Relaxed surfaces of Ga2Ti5N3 (R-3m)

Miller indices refer to the conventional cell with roughly a = 3.0 Å, c = 47.2 Å. A slab's termination, or an adsorbate's site, needn't be the most stable one. Unless it was free, the lattice is the bulk crystal's, which may come from another functional.

A (01-12) slab (8 Ga, 12 N and 20 Ti atoms), relaxed in r2SCAN:
40
Lattice="2.9984 0 0 0 15.7747 0 0 0 26.6124" pbc="T T F"
Ga 0 4.446 7.573
Ti 1.499 2.196 8.161
Ti 1.499 6.531 8.597
N 0 0.953 8.674
N 0 7.66 9.369
Ti 1.499 15.554 9.56
Ga 1.499 4.212 9.999
N 0 14.14 10.131
Ti 1.499 8.603 10.414
Ti 0 2.01 10.579
Ti 1.499 13.032 10.877
Ti 0 6.256 11.045
N 1.499 0.754 11.322
Ga 0 10.723 11.428
N 1.499 7.325 12.02
Ti 0 15.22 12.068
Ga 0 3.929 12.55
N 1.499 13.863 12.7
Ti 0 8.361 13.008
Ti 1.499 1.698 13.128
Ti 0 12.652 13.484
Ti 1.499 5.989 13.605
N 0 0.486 13.912
Ga 1.499 10.421 14.062
Ti 1.499 14.905 14.544
N 0 7.025 14.593
Ga 1.499 3.627 15.184
N 0 13.595 15.29
Ti 1.499 8.094 15.567
Ti 0 1.318 15.735
Ti 1.499 12.34 16.033
Ti 0 5.747 16.198
N 1.499 0.21 16.482
Ga 0 10.138 16.613
Ti 0 14.57 17.053
N 1.499 6.69 17.243
N 1.499 13.397 17.938
Ti 0 7.819 18.015
Ti 0 12.154 18.452
Ga 1.499 9.904 19.04

A (01-15) slab (10 Ga, 15 N and 25 Ti atoms), relaxed in r2SCAN with the first 21 atoms held:
50
Lattice="2.9984 0 0 1.4992 16.2657 0 0 0 28.4045" pbc="T T F"
N 2.998 13.454 11.656
Ti 1.499 12.14 12.191
Ga 2.998 2.978 12.356
N 1.499 6.406 12.404
Ga 2.998 9.834 12.453
Ti 1.499 0.671 12.617
N 1.499 15.623 13.153
Ti 2.998 7.286 13.545
Ti 2.998 14.193 13.656
Ti 1.499 4.835 13.767
N 1.499 12.763 14.159
Ti 2.998 11.45 14.695
Ga 1.499 2.287 14.859
N 2.998 5.715 14.907
Ga 1.499 9.143 14.956
Ti 1.499 16.246 15.12
N 2.998 14.932 15.656
Ti 1.499 6.595 16.048
Ti 1.499 13.502 16.159
Ti 2.998 4.144 16.27
N 2.998 12.072 16.662
Ga 2.998 4.232 7.533
Ti 1.499 1.925 7.768
N 2.998 0.617 8.082
Ti 2.998 15.585 8.772
Ti 1.499 6.119 8.878
N 1.499 14.098 9.124
Ti 2.998 12.899 9.7
N 2.998 7.089 9.828
Ga 1.499 3.631 9.91
Ga 1.499 10.54 9.988
Ti 2.998 1.354 10.128
N 1.499 0.016 10.666
Ti 1.499 7.928 10.961
Ti 1.499 14.875 11.199
Ti 2.998 5.494 11.279
Ti 1.499 10.739 17.193
Ga 2.998 1.567 17.42
N 1.499 5.017 17.403
Ga 2.998 8.432 17.462
Ti 2.998 15.485 17.627
N 1.499 14.272 18.201
Ti 2.998 5.923 18.567
Ti 2.998 12.781 18.553
Ti 1.499 3.485 18.775
N 1.499 11.477 19.24
Ti 2.998 10.173 19.564
Ga 1.499 7.909 19.937
N 2.998 4.239 19.965
Ti 1.499 5.258 20.799

A (10-11) slab (8 Ga, 12 N and 20 Ti atoms), relaxed in r2SCAN with the first 18 atoms held:
40
Lattice="2.9984 0 0 -1.4992 15.7033 0 0 0 27.1792" pbc="T T F"
N 1.499 8.066 11.488
N 1.499 1.481 11.852
Ti 0 13.577 12.051
Ti 0 9.264 12.289
Ga 0 4.802 12.535
Ti 0 0.286 12.785
Ga 1.499 11.474 13.034
Ti 1.499 7.012 13.28
Ti 1.499 2.699 13.518
N 0 14.795 13.718
N 0 8.209 14.081
N 0 1.624 14.445
Ti 1.499 13.72 14.644
Ti 1.499 9.407 14.882
Ga 1.499 4.945 15.128
Ti 1.499 0.429 15.377
Ga 0 11.617 15.627
Ti 0 7.155 15.873
Ga 0 4.493 7.571
Ti 1.499 6.729 8.243
Ti 1.499 2.356 8.51
N 0 7.978 8.812
N 0 1.21 9.229
Ti 1.499 9.066 9.707
Ga 1.499 4.66 9.989
Ti 1.499 0.183 10.299
Ga 0 11.318 10.5
Ti 0 6.857 10.696
Ti 0 2.573 10.922
N 1.499 14.639 11.152
Ti 0 2.78 16.118
N 1.499 14.943 16.292
N 1.499 8.255 16.746
N 1.499 1.815 17.063
Ti 0 9.497 17.34
Ti 0 13.823 17.267
Ti 0 0.523 17.855
Ga 1.499 11.621 18.188
N 0 15.214 18.945
Ti 1.499 14.08 19.559

A (01-18) slab (10 Ga, 15 N and 25 Ti atoms), relaxed in r2SCAN:
50
Lattice="2.9984 0 0 0 17.1404 0 0 0 26.7156" pbc="T T F"
Ti 0 0.324 7.526
Ti 1.499 12.509 8.119
Ga 0 14.78 8.066
N 0 11.177 8.256
N 1.499 1.204 8.484
Ti 1.499 9.795 8.752
N 0 8.28 8.878
Ga 0 4.635 9.188
Ti 1.499 7.004 9.267
Ti 0 1.88 9.726
Ti 1.499 16.551 9.694
Ti 0 11.626 10.386
Ga 1.499 13.94 10.462
N 1.499 10.218 10.722
N 0 0.175 10.952
Ti 0 8.756 11.049
N 1.499 7.277 11.27
Ga 1.499 3.559 11.417
Ti 0 5.887 11.636
Ti 0 15.573 12.118
Ti 1.499 0.887 12.194
Ti 1.499 10.598 12.74
Ga 0 12.899 12.838
N 0 9.196 13.089
Ti 1.499 7.699 13.358
N 1.499 16.269 13.358
N 0 6.202 13.627
Ga 0 2.5 13.878
Ti 1.499 4.8 13.975
Ti 1.499 14.512 14.522
Ti 0 16.966 14.598
Ti 0 9.511 15.079
Ga 1.499 11.839 15.299
N 1.499 8.121 15.445
Ti 0 6.643 15.667
N 0 15.223 15.763
N 1.499 5.18 15.994
Ga 1.499 1.459 16.254
Ti 0 3.772 16.33
Ti 0 13.518 16.99
Ti 1.499 15.988 17.022
Ti 1.499 8.394 17.448
Ga 0 10.763 17.528
N 0 7.118 17.838
Ti 1.499 5.603 17.964
N 1.499 14.194 18.232
N 0 4.221 18.46
Ga 0 0.619 18.649
Ti 1.499 2.89 18.596
Ti 0 15.075 19.19
